Relaxed structures: InP/InAs0.75P0.25 on InP(001)

Each layer is strained to the substrate's lattice, and an alloy is one quasirandom cell.

A superlattice of the two layers (As18In48P30), relaxed in r2SCAN:
96
Lattice="8.3226 0 0 0 8.3226 0 0 0 36.2558" pbc="T T T"
In 4.16 4.198 0.746
In 4.17 8.283 0.73
In 0.002 4.164 0.782
In 8.314 8.319 0.767
P 2.091 4.169 2.235
P 6.232 4.168 2.234
P 2.091 8.315 2.215
P 6.232 8.314 2.232
In 2.091 2.076 3.691
In 6.233 2.08 3.696
In 2.082 6.246 3.707
In 6.241 6.242 3.712
P 0.002 2.079 5.158
P 4.16 2.079 5.176
P 0.001 6.243 5.176
P 4.16 6.243 5.18
In 0.001 0.004 6.642
In 4.161 0.001 6.648
In 0.001 4.157 6.64
In 4.161 4.16 6.647
P 2.079 0.001 8.116
P 6.244 0.001 8.115
P 2.079 4.16 8.116
P 6.244 4.16 8.115
In 2.08 2.08 9.587
In 6.242 2.08 9.588
In 2.08 6.242 9.586
In 6.243 6.243 9.587
P 0.001 2.079 11.059
P 4.161 2.079 11.059
P 0.001 6.244 11.059
P 4.161 6.244 11.059
In 0.003 0 12.534
In 4.158 0.001 12.536
In -0.001 4.161 12.526
In 4.162 4.16 12.528
P 2.079 0.002 14.017
P 6.243 0.002 14.001
P 2.079 4.159 13.996
P 6.243 4.16 13.997
In 2.075 2.092 15.484
In 6.247 2.082 15.474
In 2.08 6.232 15.476
In 6.242 6.241 15.467
P 4.166 2.093 16.945
P 4.165 6.231 16.942
P 8.318 6.231 16.944
P 8.318 2.092 16.966
In 4.158 0 18.393
In 4.196 4.163 18.434
In 0.003 8.312 18.41
In 8.286 4.174 18.451
As 2.088 4.174 19.981
P 6.233 4.175 19.959
As 2.089 8.31 19.982
As 6.234 8.312 19.962
In 2.082 2.082 21.533
In 6.239 2.124 21.462
In 6.202 6.202 21.506
In 2.126 6.241 21.578
As 4.187 2.086 23.07
As 8.296 2.086 23.067
P 4.19 6.235 23.072
As 8.3 6.237 23.067
In 4.206 4.201 24.603
In 8.278 4.163 24.643
In 4.211 8.282 24.595
In 8.273 8.322 24.634
As 2.091 4.166 26.141
P 6.232 4.167 26.145
As 2.091 8.317 26.143
P 6.231 8.317 26.146
In 6.235 2.081 27.619
In 6.241 6.242 27.627
In 2.086 2.087 27.713
In 2.08 6.236 27.72
As 4.191 2.092 29.244
As 8.292 2.092 29.245
As 4.191 6.231 29.243
As 8.292 6.231 29.242
In 4.174 0 30.793
In 4.212 4.162 30.834
In 8.269 4.169 30.843
In 8.311 8.316 30.801
As 2.085 4.173 32.354
P 6.235 4.174 32.378
As 2.087 8.31 32.357
As 6.237 8.311 32.381
In 2.081 2.082 33.909
In 6.241 2.123 33.879
In 6.197 6.2 33.925
In 2.128 6.239 33.954
As 4.17 2.087 35.463
As 8.313 2.088 35.464
P 4.17 6.233 35.469
As 8.316 6.234 35.458
